Relaxed point defects in Zr5Si4 (Pnma)

Each is one defect in a periodic cell, named by the atoms that it adds and removes. Nearby atoms may have rearranged, and its site needn't be the most stable one. Unless it was free, the lattice is the bulk crystal's, which may come from another functional.

One Zr vacancy (Si32Zr39), relaxed in r2SCAN:
71
Lattice="-6.9365 0 7.0919 0 0 14.1838 0 13.5648 28.3677" pbc="T T T"
Zr -0.07 1.317 4.809
Si -5.779 0.527 7.32
Zr -1.045 1.737 8.335
Zr -4.613 1.69 9.395
Si -2.302 0.537 10.406
Zr -2.375 3.391 10.658
Zr -0.078 1.332 11.936
Zr -0.078 5.451 11.936
Zr -3.558 1.325 12.902
Si -1.496 3.391 13.251
Si -5.756 0.433 14.422
Si -3.24 3.391 14.922
Zr -1.157 1.683 15.439
Zr -1.157 5.1 15.439
Zr -4.667 1.726 16.436
Zr -4.667 5.057 16.436
Si -6.708 3.391 17.11
Si -2.349 0.548 17.508
Si -2.349 6.235 17.508
Zr -2.366 3.391 17.745
Si -4.937 3.391 18.705
Zr -0.07 5.466 18.993
Zr -3.525 1.355 20.027
Zr -3.525 5.428 20.027
Si -1.455 3.391 20.337
Si -1.142 7.294 21.066
Zr -5.822 3.391 21.277
Si -5.779 6.255 21.503
Si -3.183 3.391 22.051
Zr -1.045 5.045 22.519
Zr -3.392 8.111 22.533
Zr -4.613 5.092 23.578
Si -1.987 10.174 23.876
Si -6.684 3.391 24.067
Si -2.302 6.246 24.59
Si -4.612 7.316 25.02
Si -0.255 10.174 25.598
Si -4.987 3.391 25.801
Zr -2.313 8.455 26.066
Zr -3.558 5.457 27.086
Zr -5.791 8.471 27.093
Si -3.724 10.174 27.583
Si -1.153 7.31 28.157
Zr -1.107 10.174 28.373
Si -5.756 6.349 28.605
Si -5.459 10.174 29.295
Zr -3.41 8.12 29.626
Zr -3.41 12.227 29.626
Zr -6.874 8.134 30.647
Si -1.992 10.174 30.971
Zr -4.578 10.174 31.89
Si -4.627 7.283 32.119
Si -4.627 13.064 32.119
Si -0.271 10.174 32.677
Zr -2.313 8.439 33.163
Zr -2.313 11.908 33.163
Zr -5.777 8.449 34.2
Zr -5.777 11.898 34.2
Si -3.724 10.174 34.665
Si -1.142 13.053 35.25
Zr -1.112 10.174 35.464
Si -5.45 10.174 36.384
Zr -3.392 12.236 36.717
Zr -6.865 8.129 37.732
Zr -6.865 12.218 37.732
Zr -4.579 10.174 38.98
Si -4.612 13.031 39.203
Zr -2.313 11.892 40.25
Zr -5.791 11.876 41.277
Si -1.153 13.037 42.341
Zr -6.874 12.213 44.831

One Si vacancy (Si31Zr40), relaxed in r2SCAN:
71
Lattice="-6.9365 0 7.0919 0 0 14.1838 0 13.5648 28.3677" pbc="T T T"
Zr -0.07 1.312 4.756
Zr -1.164 1.667 8.311
Zr -4.662 1.595 9.225
Si -2.351 0.531 10.387
Zr -2.372 3.377 10.601
Zr -0.105 1.368 11.831
Zr -0.071 5.456 11.879
Zr -3.569 1.337 12.869
Si -1.486 3.383 13.208
Zr -5.826 3.384 14.129
Si -5.784 0.522 14.371
Si -3.203 3.374 14.929
Zr -1.115 1.639 15.375
Zr -1.162 5.107 15.415
Zr -4.623 1.679 16.447
Zr -4.616 5.112 16.446
Si -6.682 3.393 16.92
Si -2.322 0.529 17.476
Si -2.319 6.263 17.507
Zr -2.358 3.39 17.706
Si -4.962 3.392 18.635
Zr -0.07 5.427 18.968
Zr -3.491 1.377 19.946
Zr -3.542 5.449 19.989
Si -1.478 3.384 20.302
Si -1.145 7.313 21.062
Zr -5.835 3.419 21.211
Si -5.796 6.26 21.47
Si -3.23 3.38 22.01
Zr -1.167 5.098 22.509
Zr -3.393 8.147 22.543
Zr -4.625 5.105 23.543
Si -1.942 10.156 23.918
Si -6.675 3.353 23.973
Si -2.326 6.258 24.596
Si -4.594 7.307 25.026
Si -4.966 3.352 25.688
Si -0.225 10.266 25.666
Zr -2.284 8.464 26.084
Zr -3.552 5.42 27.068
Zr -5.772 8.451 27.115
Si -3.715 10.164 27.605
Si -1.127 7.331 28.169
Zr -1.105 10.191 28.408
Si -5.804 6.234 28.552
Si -5.453 10.167 29.316
Zr -3.391 8.129 29.64
Zr -3.436 12.209 29.656
Zr -6.856 8.126 30.657
Zr -0.006 12.187 30.708
Si -2.004 10.166 30.993
Zr -4.585 10.209 31.932
Si -4.629 7.316 32.13
Si -4.642 13.072 32.186
Si -0.266 10.161 32.701
Zr -2.339 8.469 33.184
Zr -2.315 11.908 33.179
Zr -5.78 8.501 34.22
Zr -5.77 12.105 34.4
Si -3.744 10.22 34.694
Si -1.099 13.018 35.244
Zr -1.102 10.164 35.483
Si -5.442 10.212 36.429
Zr -3.281 12.159 36.777
Zr -6.855 8.135 37.746
Zr -4.564 10.155 39.012
Si -4.647 13.02 39.165
Zr -2.341 11.899 40.253
Zr -5.764 11.875 41.284
Si -1.236 13.018 42.356
Zr -6.852 12.231 44.848
